Relaxed structures from a DFT study of an adlayer of CH3O on Sc/Si-terminated ScSi(010) (axes c < a < b)

They can include metastable forms and reference structures, such as a clean host or a free molecule. Learned potentials proposed many of the starting structures, and made any amorphous part.

A slab (CH3OSc32Si32), relaxed in rev-vdW-DF2 with the first 32 atoms held:
69
Lattice="10.8048 0 0 -0.896 10.7675 0 0 0 25" pbc="T T F"
Sc 0.619 0.673 6
Sc 6.022 0.673 6
Sc 3.096 3.365 6
Sc 8.499 3.365 6
Sc 0.171 6.057 6
Sc 5.574 6.057 6
Sc 2.648 8.749 6
Sc 8.051 8.749 6
Si 3.321 0.673 6.562
Si 8.723 0.673 6.562
Si 0.395 3.365 6.562
Si 5.798 3.365 6.562
Si 2.873 6.057 6.562
Si 8.275 6.057 6.562
Si -0.053 8.749 6.562
Si 5.35 8.749 6.562
Si 4.559 2.019 8.182
Si 9.961 2.019 8.182
Si 1.634 4.711 8.182
Si 7.036 4.711 8.182
Si 4.111 7.403 8.182
Si 9.514 7.403 8.182
Si 1.186 10.095 8.182
Si 6.588 10.095 8.182
Sc 1.858 2.019 8.744
Sc 7.26 2.019 8.744
Sc 4.335 4.711 8.744
Sc 9.738 4.711 8.744
Sc 1.41 7.403 8.744
Sc 6.812 7.403 8.744
Sc 3.887 10.095 8.744
Sc 9.289 10.095 8.744
Sc 9.941 2.038 10.92
Sc 1.635 4.712 10.94
Sc 7.037 4.711 10.937
Sc 4.133 7.383 10.923
Sc 1.185 10.095 10.95
Sc 6.587 10.094 10.94
Sc 4.544 2 10.959
Sc 9.531 7.419 10.959
Si 1.854 2.029 11.486
Si 7.237 2.016 11.505
Si 4.335 4.686 11.507
Si 9.738 4.734 11.505
Si 1.416 7.396 11.492
Si 6.837 7.405 11.507
Si 3.895 10.089 11.492
Si 9.279 10.098 11.486
Si 0.539 0.747 13.034
Si 2.728 8.676 13.048
Si 5.975 0.656 13.183
Si 3.085 3.309 13.187
Si 8.481 3.381 13.16
Si 5.593 6.039 13.161
Si 0.184 6.105 13.183
Si 8.105 8.765 13.187
Sc 8.697 0.691 13.57
Sc 5.783 3.347 13.596
Sc 0.376 3.389 13.57
Sc 2.894 6.026 13.573
Sc 8.292 6.073 13.596
Sc 5.382 8.73 13.573
Sc 3.166 0.502 13.757
Sc 0.105 8.917 13.757
O 1.167 10.112 15.233
H 0.658 0.628 16.111
C 0.56 10.673 16.386
H 2.201 0.436 17.006
H 0.108 9.885 17.017

A slab (CH3OSc32Si32), relaxed in rev-vdW-DF2 with the first 32 atoms held:
69
Lattice="10.8048 0 0 -0.896 10.7675 0 0 0 25" pbc="T T F"
Sc 0.619 0.673 6
Sc 6.022 0.673 6
Sc 3.096 3.365 6
Sc 8.499 3.365 6
Sc 0.171 6.057 6
Sc 5.574 6.057 6
Sc 2.648 8.749 6
Sc 8.051 8.749 6
Si 3.321 0.673 6.562
Si 8.723 0.673 6.562
Si 0.395 3.365 6.562
Si 5.798 3.365 6.562
Si 2.873 6.057 6.562
Si 8.275 6.057 6.562
Si -0.053 8.749 6.562
Si 5.35 8.749 6.562
Si 4.559 2.019 8.182
Si 9.961 2.019 8.182
Si 1.634 4.711 8.182
Si 7.036 4.711 8.182
Si 4.111 7.403 8.182
Si 9.514 7.403 8.182
Si 1.186 10.095 8.182
Si 6.588 10.095 8.182
Sc 1.858 2.019 8.744
Sc 7.26 2.019 8.744
Sc 4.335 4.711 8.744
Sc 9.738 4.711 8.744
Sc 1.41 7.403 8.744
Sc 6.812 7.403 8.744
Sc 3.887 10.095 8.744
Sc 9.289 10.095 8.744
Sc 4.562 2.022 10.939
Sc 9.962 2.019 10.935
Sc 1.641 4.71 10.93
Sc 7.04 4.714 10.944
Sc 4.111 7.403 10.936
Sc 9.514 7.403 10.948
Sc 1.186 10.095 10.946
Sc 6.587 10.101 10.93
Si 1.858 2.014 11.497
Si 7.263 2.028 11.499
Si 4.344 4.714 11.499
Si 9.74 4.712 11.489
Si 1.412 7.408 11.509
Si 6.813 7.405 11.489
Si 3.882 10.094 11.497
Si 9.295 10.097 11.509
Si 0.195 6.026 13.097
Si 8.018 8.77 13.097
Si 0.62 0.67 13.159
Si 6.019 0.679 13.159
Si 3.103 3.362 13.159
Si 8.503 3.385 13.164
Si 5.593 6.062 13.164
Si 2.646 8.749 13.159
Sc 3.32 0.672 13.585
Sc 8.715 0.684 13.575
Sc 0.403 3.363 13.569
Sc 5.804 3.372 13.581
Sc 2.885 6.05 13.575
Sc 5.347 8.756 13.569
Sc 8.314 6.099 13.65
Sc -0.101 8.697 13.78
O 10.123 8.068 15.535
H 9.55 6.086 15.772
H 8.196 7.331 15.768
C 9.267 7.138 16.073
H 9.262 7.136 17.18

A slab (CH3OSc32Si32), relaxed in rev-vdW-DF2 with the first 32 atoms held:
69
Lattice="10.8048 0 0 -0.896 10.7675 0 0 0 25" pbc="T T F"
Sc 0.619 0.673 6
Sc 6.022 0.673 6
Sc 3.096 3.365 6
Sc 8.499 3.365 6
Sc 0.171 6.057 6
Sc 5.574 6.057 6
Sc 2.648 8.749 6
Sc 8.051 8.749 6
Si 3.321 0.673 6.562
Si 8.723 0.673 6.562
Si 0.395 3.365 6.562
Si 5.798 3.365 6.562
Si 2.873 6.057 6.562
Si 8.275 6.057 6.562
Si -0.053 8.749 6.562
Si 5.35 8.749 6.562
Si 4.559 2.019 8.182
Si 9.961 2.019 8.182
Si 1.634 4.711 8.182
Si 7.036 4.711 8.182
Si 4.111 7.403 8.182
Si 9.514 7.403 8.182
Si 1.186 10.095 8.182
Si 6.588 10.095 8.182
Sc 1.858 2.019 8.744
Sc 7.26 2.019 8.744
Sc 4.335 4.711 8.744
Sc 9.738 4.711 8.744
Sc 1.41 7.403 8.744
Sc 6.812 7.403 8.744
Sc 3.887 10.095 8.744
Sc 9.289 10.095 8.744
Sc 4.558 2.018 10.94
Sc 9.96 2.02 10.95
Sc 7.015 4.73 10.92
Sc 4.111 7.402 10.937
Sc 9.514 7.404 10.94
Sc 1.208 10.075 10.923
Sc 1.618 4.692 10.959
Sc 6.605 10.111 10.959
Si 1.865 2.013 11.491
Si 7.25 2.023 11.486
Si 4.312 4.708 11.505
Si 9.733 4.72 11.487
Si 1.41 7.377 11.506
Si 6.813 7.426 11.505
Si 3.912 10.097 11.506
Si 9.296 10.088 11.491
Si 0.698 0.6 13.048
Si 8.418 3.439 13.034
Si 6.076 0.689 13.186
Si 3.049 3.348 13.183
Si 0.159 6.001 13.187
Si 5.556 6.073 13.159
Si 2.668 8.731 13.161
Si 8.063 8.797 13.183
Sc 3.353 0.654 13.573
Sc 5.771 3.382 13.569
Sc 2.858 6.039 13.595
Sc 8.255 6.082 13.569
Sc -0.031 8.717 13.573
Sc 5.366 8.764 13.595
Sc 8.881 0.841 13.756
Sc 0.239 3.193 13.757
O 9.942 2.038 15.232
H 8.496 3.272 16.112
C 9.337 2.598 16.385
H 8.942 1.805 17.046
H 10.067 3.184 16.972

A slab (CH3OSc32Si32), relaxed in rev-vdW-DF2 with the first 32 atoms held:
69
Lattice="10.8048 0 0 -0.896 10.7675 0 0 0 25" pbc="T T F"
Sc 0.619 0.673 6
Sc 6.022 0.673 6
Sc 3.096 3.365 6
Sc 8.499 3.365 6
Sc 0.171 6.057 6
Sc 5.574 6.057 6
Sc 2.648 8.749 6
Sc 8.051 8.749 6
Si 3.321 0.673 6.562
Si 8.723 0.673 6.562
Si 0.395 3.365 6.562
Si 5.798 3.365 6.562
Si 2.873 6.057 6.562
Si 8.275 6.057 6.562
Si -0.053 8.749 6.562
Si 5.35 8.749 6.562
Si 4.559 2.019 8.182
Si 9.961 2.019 8.182
Si 1.634 4.711 8.182
Si 7.036 4.711 8.182
Si 4.111 7.403 8.182
Si 9.514 7.403 8.182
Si 1.186 10.095 8.182
Si 6.588 10.095 8.182
Sc 1.858 2.019 8.744
Sc 7.26 2.019 8.744
Sc 4.335 4.711 8.744
Sc 9.738 4.711 8.744
Sc 1.41 7.403 8.744
Sc 6.812 7.403 8.744
Sc 3.887 10.095 8.744
Sc 9.289 10.095 8.744
Sc 4.557 2.016 10.938
Sc 9.962 2.021 10.934
Sc 1.632 4.709 10.934
Sc 7.034 4.708 10.944
Sc 4.113 7.404 10.933
Sc 9.516 7.405 10.945
Sc 1.188 10.097 10.939
Sc 6.587 10.093 10.934
Si 1.858 2.019 11.496
Si 7.262 2.022 11.492
Si 4.338 4.713 11.492
Si 9.734 4.714 11.52
Si 1.408 7.4 11.491
Si 6.816 7.399 11.521
Si 3.887 10.094 11.496
Si 9.287 10.092 11.491
Si 8.5 3.351 13.14
Si 0.187 6.056 13.138
Si 5.559 6.056 13.14
Si 8.049 8.765 13.138
Si 0.619 0.668 13.157
Si 6.022 0.677 13.157
Si 3.1 3.365 13.157
Si 2.644 8.747 13.157
Sc 3.32 0.672 13.576
Sc 8.723 0.673 13.569
Sc 0.402 3.358 13.577
Sc 5.802 3.369 13.585
Sc 2.873 6.056 13.569
Sc -0.059 8.742 13.586
Sc 5.343 8.755 13.577
Sc 8.277 6.061 13.82
O 8.293 6.116 15.7
C 8.308 6.227 17.085
H 8.232 7.286 17.402
H 7.46 5.68 17.54
H 9.242 5.814 17.511

A slab (CH3OSc32Si32), relaxed in rev-vdW-DF2 with the first 32 atoms held:
69
Lattice="10.8048 0 0 -0.896 10.7675 0 0 0 25" pbc="T T F"
Sc 0.619 0.673 6
Sc 6.022 0.673 6
Sc 3.096 3.365 6
Sc 8.499 3.365 6
Sc 0.171 6.057 6
Sc 5.574 6.057 6
Sc 2.648 8.749 6
Sc 8.051 8.749 6
Si 3.321 0.673 6.562
Si 8.723 0.673 6.562
Si 0.395 3.365 6.562
Si 5.798 3.365 6.562
Si 2.873 6.057 6.562
Si 8.275 6.057 6.562
Si -0.053 8.749 6.562
Si 5.35 8.749 6.562
Si 4.559 2.019 8.182
Si 9.961 2.019 8.182
Si 1.634 4.711 8.182
Si 7.036 4.711 8.182
Si 4.111 7.403 8.182
Si 9.514 7.403 8.182
Si 1.186 10.095 8.182
Si 6.588 10.095 8.182
Sc 1.858 2.019 8.744
Sc 7.26 2.019 8.744
Sc 4.335 4.711 8.744
Sc 9.738 4.711 8.744
Sc 1.41 7.403 8.744
Sc 6.812 7.403 8.744
Sc 3.887 10.095 8.744
Sc 9.289 10.095 8.744
Sc 4.557 2.016 10.938
Sc 9.962 2.021 10.934
Sc 1.632 4.709 10.934
Sc 7.034 4.708 10.944
Sc 4.113 7.404 10.934
Sc 9.515 7.405 10.945
Sc 1.188 10.096 10.939
Sc 6.587 10.093 10.934
Si 1.857 2.019 11.496
Si 7.262 2.021 11.492
Si 4.337 4.712 11.491
Si 9.733 4.714 11.52
Si 1.407 7.4 11.491
Si 6.816 7.399 11.521
Si 3.887 10.094 11.496
Si 9.287 10.092 11.491
Si 8.5 3.351 13.14
Si 0.187 6.055 13.138
Si 5.559 6.056 13.14
Si 8.048 8.765 13.138
Si 0.618 0.668 13.157
Si 6.021 0.677 13.157
Si 3.1 3.365 13.157
Si 2.644 8.747 13.157
Sc 3.32 0.672 13.576
Sc 8.722 0.673 13.569
Sc 0.402 3.358 13.577
Sc 5.802 3.369 13.585
Sc 2.872 6.056 13.569
Sc -0.059 8.741 13.587
Sc 5.342 8.755 13.577
Sc 8.277 6.061 13.821
O 8.292 6.127 15.701
C 8.297 6.266 17.084
H 8.13 7.321 17.38
H 9.264 5.942 17.516
H 7.499 5.657 17.55

A slab (C3H9O3Sc32Si32), relaxed in rev-vdW-DF2 with the first 32 atoms held:
79
Lattice="10.8048 0 0 -0.896 10.7675 0 0 0 25" pbc="T T F"
Sc 0.619 0.673 6
Sc 6.022 0.673 6
Sc 3.096 3.365 6
Sc 8.499 3.365 6
Sc 0.171 6.057 6
Sc 5.574 6.057 6
Sc 2.648 8.749 6
Sc 8.051 8.749 6
Si 3.321 0.673 6.562
Si 8.723 0.673 6.562
Si 0.395 3.365 6.562
Si 5.798 3.365 6.562
Si 2.873 6.057 6.562
Si 8.275 6.057 6.562
Si -0.053 8.749 6.562
Si 5.35 8.749 6.562
Si 4.559 2.019 8.182
Si 9.961 2.019 8.182
Si 1.634 4.711 8.182
Si 7.036 4.711 8.182
Si 4.111 7.403 8.182
Si 9.514 7.403 8.182
Si 1.186 10.095 8.182
Si 6.588 10.095 8.182
Sc 1.858 2.019 8.744
Sc 7.26 2.019 8.744
Sc 4.335 4.711 8.744
Sc 9.738 4.711 8.744
Sc 1.41 7.403 8.744
Sc 6.812 7.403 8.744
Sc 3.887 10.095 8.744
Sc 9.289 10.095 8.744
Sc 9.963 2.018 10.9
Sc 7.059 4.69 10.935
Sc 4.113 7.401 10.925
Sc 1.164 10.114 10.934
Sc 4.562 2.018 10.978
Sc 1.656 4.734 10.96
Sc 9.514 7.4 10.978
Sc 6.568 10.071 10.96
Si 7.245 1.985 11.514
Si 1.878 2.053 11.509
Si 4.327 4.677 11.483
Si 9.77 4.73 11.514
Si 1.378 7.391 11.481
Si 6.845 7.414 11.483
Si 3.896 10.127 11.481
Si 9.257 10.072 11.51
Si 5.596 6.036 12.926
Si 2.63 8.765 12.926
Si 0.538 0.749 13.033
Si 8.586 3.285 13.042
Si 5.974 0.645 13.232
Si 3.157 3.378 13.236
Si 0.195 6.107 13.232
Si 8.042 8.688 13.236
Sc 8.702 0.64 13.591
Sc 0.427 3.389 13.591
Sc 3.154 0.537 13.774
Sc 5.981 3.497 13.795
Sc 8.159 5.863 13.795
Sc 3.035 6.222 13.77
Sc 5.199 8.573 13.77
Sc 0.069 8.927 13.775
O 7.101 4.65 15.244
O 4.148 7.368 15.227
O 1.151 10.126 15.238
H 0.699 0.696 16.125
H 6.524 6.358 16.329
H 2.41 7.749 16.347
C 3.496 7.967 16.34
H 3.589 9.07 16.327
H 5.356 5.03 16.357
C 6.441 5.254 16.352
C 0.547 10.683 16.394
H 0.027 9.906 16.985
H 2.202 0.376 17.053
H 6.88 4.885 17.295
H 3.936 7.588 17.28

A slab (C3H9O3Sc32Si32), relaxed in rev-vdW-DF2 with the first 32 atoms held:
79
Lattice="10.8048 0 0 -0.896 10.7675 0 0 0 25" pbc="T T F"
Sc 0.619 0.673 6
Sc 6.022 0.673 6
Sc 3.096 3.365 6
Sc 8.499 3.365 6
Sc 0.171 6.057 6
Sc 5.574 6.057 6
Sc 2.648 8.749 6
Sc 8.051 8.749 6
Si 3.321 0.673 6.562
Si 8.723 0.673 6.562
Si 0.395 3.365 6.562
Si 5.798 3.365 6.562
Si 2.873 6.057 6.562
Si 8.275 6.057 6.562
Si -0.053 8.749 6.562
Si 5.35 8.749 6.562
Si 4.559 2.019 8.182
Si 9.961 2.019 8.182
Si 1.634 4.711 8.182
Si 7.036 4.711 8.182
Si 4.111 7.403 8.182
Si 9.514 7.403 8.182
Si 1.186 10.095 8.182
Si 6.588 10.095 8.182
Sc 1.858 2.019 8.744
Sc 7.26 2.019 8.744
Sc 4.335 4.711 8.744
Sc 9.738 4.711 8.744
Sc 1.41 7.403 8.744
Sc 6.812 7.403 8.744
Sc 3.887 10.095 8.744
Sc 9.289 10.095 8.744
Sc 9.94 2.038 10.926
Sc 7.064 4.689 10.916
Sc 4.132 7.386 10.938
Sc 1.168 10.114 10.934
Sc 4.538 1.996 10.954
Sc 1.656 4.731 10.964
Sc 9.53 7.419 10.954
Sc 6.567 10.07 10.959
Si 7.24 1.993 11.508
Si 1.853 2.054 11.517
Si 4.342 4.678 11.497
Si 9.769 4.732 11.545
Si 1.397 7.394 11.459
Si 6.843 7.397 11.503
Si 3.895 10.104 11.467
Si 9.258 10.097 11.489
Si 2.649 8.741 12.926
Si 0.521 0.754 13.017
Si 5.672 5.963 13.043
Si 8.487 3.364 13.143
Si 5.962 0.596 13.211
Si 3.115 3.359 13.185
Si 0.239 6.143 13.192
Si 8.056 8.752 13.206
Sc 8.682 0.678 13.6
Sc 5.809 3.315 13.59
Sc 8.316 6.058 13.6
Sc 3.146 0.513 13.769
Sc 0.393 3.416 13.849
Sc 3.058 6.193 13.781
Sc 5.217 8.546 13.78
Sc 0.082 8.945 13.766
O 4.161 7.337 15.234
O 1.191 10.092 15.228
O 0.397 3.438 15.735
H 1.451 1.039 16.27
H 2.391 7.557 16.348
C 3.45 7.887 16.339
H 3.428 8.992 16.306
H -0.569 10.432 16.328
C 0.507 10.703 16.32
C 0.364 3.62 17.112
H 3.919 7.562 17.284
H 0.949 10.366 17.274
H 0.041 4.647 17.374
H 10.464 2.914 17.594
H 1.363 3.457 17.563

A slab (C3H9O3Sc32Si32), relaxed in rev-vdW-DF2 with the first 32 atoms held:
79
Lattice="10.8048 0 0 -0.896 10.7675 0 0 0 25" pbc="T T F"
Sc 0.619 0.673 6
Sc 6.022 0.673 6
Sc 3.096 3.365 6
Sc 8.499 3.365 6
Sc 0.171 6.057 6
Sc 5.574 6.057 6
Sc 2.648 8.749 6
Sc 8.051 8.749 6
Si 3.321 0.673 6.562
Si 8.723 0.673 6.562
Si 0.395 3.365 6.562
Si 5.798 3.365 6.562
Si 2.873 6.057 6.562
Si 8.275 6.057 6.562
Si -0.053 8.749 6.562
Si 5.35 8.749 6.562
Si 4.559 2.019 8.182
Si 9.961 2.019 8.182
Si 1.634 4.711 8.182
Si 7.036 4.711 8.182
Si 4.111 7.403 8.182
Si 9.514 7.403 8.182
Si 1.186 10.095 8.182
Si 6.588 10.095 8.182
Sc 1.858 2.019 8.744
Sc 7.26 2.019 8.744
Sc 4.335 4.711 8.744
Sc 9.738 4.711 8.744
Sc 1.41 7.403 8.744
Sc 6.812 7.403 8.744
Sc 3.887 10.095 8.744
Sc 9.289 10.095 8.744
Sc 9.987 1.998 10.916
Sc 7.056 4.694 10.938
Sc 4.093 7.423 10.933
Sc 1.164 10.114 10.926
Sc 4.579 2.038 10.964
Sc 1.65 4.728 10.954
Sc 9.492 7.379 10.959
Sc 6.566 10.072 10.955
Si 1.888 2.04 11.546
Si 7.265 1.987 11.499
Si 4.322 4.701 11.46
Si 9.767 4.706 11.503
Si 1.378 7.404 11.488
Si 6.82 7.413 11.467
Si 3.882 10.13 11.514
Si 9.267 10.07 11.508
Si 5.573 6.051 12.926
Si 8.596 3.272 13.043
Si 2.55 8.829 13.012
Si 0.601 0.674 13.14
Si 6.034 0.666 13.19
Si 3.163 3.45 13.194
Si 0.176 6.062 13.206
Si 7.991 8.672 13.211
Sc 8.731 0.624 13.59
Sc 0.435 3.367 13.6
Sc -0.092 8.757 13.601
Sc 3.305 0.719 13.844
Sc 5.983 3.504 13.782
Sc 8.143 5.855 13.78
Sc 3.007 6.254 13.766
Sc 5.174 8.589 13.769
O 7.087 4.649 15.234
O 4.111 7.404 15.228
O 3.135 0.695 15.726
H 3.4 9.108 16.241
H 5.315 4.915 16.336
C 6.383 5.211 16.338
H 6.396 6.317 16.315
C 3.415 8.004 16.318
H 2.357 7.674 16.355
C 2.714 0.861 17.04
H 1.612 0.781 17.122
H 6.836 4.866 17.284
H 3.893 7.714 17.271
H 3.009 1.853 17.434
H 3.157 0.093 17.706

A slab (C3H9O3Sc32Si32), relaxed in rev-vdW-DF2 with the first 32 atoms held:
79
Lattice="10.8048 0 0 -0.896 10.7675 0 0 0 25" pbc="T T F"
Sc 0.619 0.673 6
Sc 6.022 0.673 6
Sc 3.096 3.365 6
Sc 8.499 3.365 6
Sc 0.171 6.057 6
Sc 5.574 6.057 6
Sc 2.648 8.749 6
Sc 8.051 8.749 6
Si 3.321 0.673 6.562
Si 8.723 0.673 6.562
Si 0.395 3.365 6.562
Si 5.798 3.365 6.562
Si 2.873 6.057 6.562
Si 8.275 6.057 6.562
Si -0.053 8.749 6.562
Si 5.35 8.749 6.562
Si 4.559 2.019 8.182
Si 9.961 2.019 8.182
Si 1.634 4.711 8.182
Si 7.036 4.711 8.182
Si 4.111 7.403 8.182
Si 9.514 7.403 8.182
Si 1.186 10.095 8.182
Si 6.588 10.095 8.182
Sc 1.858 2.019 8.744
Sc 7.26 2.019 8.744
Sc 4.335 4.711 8.744
Sc 9.738 4.711 8.744
Sc 1.41 7.403 8.744
Sc 6.812 7.403 8.744
Sc 3.887 10.095 8.744
Sc 9.289 10.095 8.744
Sc 9.963 2.016 10.92
Sc 1.63 4.703 10.943
Sc 7.028 4.713 10.938
Sc 4.112 7.395 10.903
Sc 1.185 10.09 10.946
Sc 6.596 10.1 10.948
Sc 4.556 2.015 10.971
Sc 9.516 7.407 10.97
Si 1.878 2.03 11.494
Si 7.235 2 11.502
Si 4.318 4.683 11.506
Si 9.748 4.736 11.478
Si 1.393 7.384 11.5
Si 6.833 7.42 11.503
Si 3.902 10.11 11.501
Si 9.275 10.072 11.512
Si 0.589 0.711 12.998
Si 8.533 3.343 12.966
Si 5.508 6.114 13.037
Si 2.72 8.679 13.034
Si 5.987 0.701 13.201
Si 3.117 3.318 13.225
Si 0.134 6.069 13.206
Si 8.094 8.716 13.214
Sc 0.356 3.342 13.65
Sc 2.862 6.037 13.577
Sc 5.361 8.752 13.582
Sc 3.175 0.49 13.796
Sc 8.757 0.727 13.793
Sc 5.947 3.528 13.786
Sc 8.132 5.895 13.77
Sc 0.116 8.889 13.787
O 7.045 4.719 15.239
O 1.246 10.026 15.241
O 9.297 1.424 15.539
H 9.728 3.45 15.659
H 0.36 2.305 15.777
C 10.071 2.445 16.036
H 5.627 5.968 16.145
H -0.456 10.643 16.313
C 6.453 5.271 16.405
C 0.638 10.524 16.43
H 1.948 0.745 16.709
H 7.197 5.829 17.001
H 10.051 2.511 17.141
H 6.043 4.475 17.052
H 0.835 9.835 17.27

A slab (C5H15O5Sc32Si32), relaxed in rev-vdW-DF2 with the first 32 atoms held:
89
Lattice="10.8048 0 0 -0.896 10.7675 0 0 0 25" pbc="T T F"
Sc 0.619 0.673 6
Sc 6.022 0.673 6
Sc 3.096 3.365 6
Sc 8.499 3.365 6
Sc 0.171 6.057 6
Sc 5.574 6.057 6
Sc 2.648 8.749 6
Sc 8.051 8.749 6
Si 3.321 0.673 6.562
Si 8.723 0.673 6.562
Si 0.395 3.365 6.562
Si 5.798 3.365 6.562
Si 2.873 6.057 6.562
Si 8.275 6.057 6.562
Si -0.053 8.749 6.562
Si 5.35 8.749 6.562
Si 4.559 2.019 8.182
Si 9.961 2.019 8.182
Si 1.634 4.711 8.182
Si 7.036 4.711 8.182
Si 4.111 7.403 8.182
Si 9.514 7.403 8.182
Si 1.186 10.095 8.182
Si 6.588 10.095 8.182
Sc 1.858 2.019 8.744
Sc 7.26 2.019 8.744
Sc 4.335 4.711 8.744
Sc 9.738 4.711 8.744
Sc 1.41 7.403 8.744
Sc 6.812 7.403 8.744
Sc 3.887 10.095 8.744
Sc 9.289 10.095 8.744
Sc 9.965 2.018 10.921
Sc 7.063 4.688 10.93
Sc 4.116 7.403 10.926
Sc 1.165 10.118 10.93
Sc 4.562 2.02 10.971
Sc 1.656 4.733 10.97
Sc 9.517 7.403 10.968
Sc 6.572 10.073 10.971
Si 7.243 1.982 11.526
Si 1.882 2.058 11.524
Si 4.328 4.677 11.479
Si 9.776 4.733 11.533
Si 1.379 7.393 11.473
Si 6.851 7.414 11.473
Si 3.898 10.131 11.472
Si 9.257 10.071 11.525
Si 5.597 6.041 12.921
Si 2.639 8.762 12.921
Si 0.548 0.742 13.006
Si 8.572 3.292 13.012
Si 5.962 0.647 13.2
Si 3.17 3.381 13.212
Si 0.2 6.128 13.204
Si 8.047 8.674 13.2
Sc 3.153 0.522 13.799
Sc 5.985 3.51 13.812
Sc 8.155 5.864 13.806
Sc 3.038 6.225 13.787
Sc 5.212 8.582 13.777
Sc 0.087 8.935 13.799
Sc 8.696 0.633 13.87
Sc 0.418 3.398 13.855
O 7.101 4.668 15.248
O 4.17 7.376 15.226
O 1.204 10.085 15.24
O 8.566 0.449 15.74
O 0.158 3.353 15.714
H -0.54 10.723 16.241
C 1.458 0.021 16.309
H 1.704 1.102 16.291
H 5.411 5.17 16.396
C 6.51 5.294 16.384
H 6.7 6.385 16.395
H 2.509 7.975 16.372
C 3.613 8.036 16.36
H 3.865 9.116 16.368
H 9.257 3.151 16.859
C 8.244 0.091 17.044
C 10.344 3.33 16.963
H 7.516 9.776 17.215
H 7.18 0.308 17.267
H 6.93 4.859 17.307
H 4.009 7.585 17.287
H 0.893 10.371 17.276
H -0.314 4.29 17.494
H -0.041 2.526 17.599
H 8.86 0.647 17.776

A slab (C5H15O5Sc32Si32), relaxed in rev-vdW-DF2 with the first 32 atoms held:
89
Lattice="10.8048 0 0 -0.896 10.7675 0 0 0 25" pbc="T T F"
Sc 0.619 0.673 6
Sc 6.022 0.673 6
Sc 3.096 3.365 6
Sc 8.499 3.365 6
Sc 0.171 6.057 6
Sc 5.574 6.057 6
Sc 2.648 8.749 6
Sc 8.051 8.749 6
Si 3.321 0.673 6.562
Si 8.723 0.673 6.562
Si 0.395 3.365 6.562
Si 5.798 3.365 6.562
Si 2.873 6.057 6.562
Si 8.275 6.057 6.562
Si -0.053 8.749 6.562
Si 5.35 8.749 6.562
Si 4.559 2.019 8.182
Si 9.961 2.019 8.182
Si 1.634 4.711 8.182
Si 7.036 4.711 8.182
Si 4.111 7.403 8.182
Si 9.514 7.403 8.182
Si 1.186 10.095 8.182
Si 6.588 10.095 8.182
Sc 1.858 2.019 8.744
Sc 7.26 2.019 8.744
Sc 4.335 4.711 8.744
Sc 9.738 4.711 8.744
Sc 1.41 7.403 8.744
Sc 6.812 7.403 8.744
Sc 3.887 10.095 8.744
Sc 9.289 10.095 8.744
Sc 9.961 2.017 10.922
Sc 7.059 4.689 10.931
Sc 4.111 7.403 10.924
Sc 1.158 10.118 10.929
Sc 4.558 2.021 10.97
Sc 1.653 4.732 10.971
Sc 9.513 7.402 10.97
Sc 6.568 10.074 10.97
Si 7.24 1.981 11.525
Si 1.876 2.057 11.53
Si 4.326 4.676 11.475
Si 9.773 4.732 11.524
Si 1.375 7.391 11.474
Si 6.846 7.414 11.474
Si 3.895 10.131 11.472
Si 9.252 10.071 11.529
Si 5.584 6.049 12.923
Si 2.633 8.764 12.914
Si 0.543 0.74 13.013
Si 8.574 3.295 13.01
Si 5.953 0.658 13.198
Si 3.16 3.388 13.205
Si 0.18 6.122 13.199
Si 8.033 8.68 13.204
Sc 3.148 0.52 13.806
Sc 5.968 3.518 13.797
Sc 8.14 5.873 13.796
Sc 3.016 6.233 13.789
Sc 5.185 8.59 13.792
Sc 0.088 8.928 13.805
Sc 8.685 0.637 13.864
Sc 0.426 3.398 13.864
O 7.017 4.729 15.236
O 4.055 7.449 15.227
O 1.212 10.068 15.236
O 8.646 0.604 15.744
O 0.529 3.485 15.746
H 1.114 0.876 16.223
H 8.698 3.916 16.216
C 7.601 4.003 16.32
H -0.592 10.07 16.317
C 0.405 10.558 16.309
H 7.207 2.968 16.369
H 4.532 5.757 16.383
C 4.675 6.855 16.364
H 5.769 7.022 16.369
C 8.589 0.566 17.131
C 0.803 3.728 17.087
H 1.887 3.634 17.298
H 7.361 4.504 17.275
H 4.245 7.281 17.286
H 0.897 10.34 17.272
H 0.489 4.749 17.383
H 7.551 0.698 17.494
H 8.06 10.364 17.523
H 9.209 1.367 17.579
H 0.271 3.01 17.742
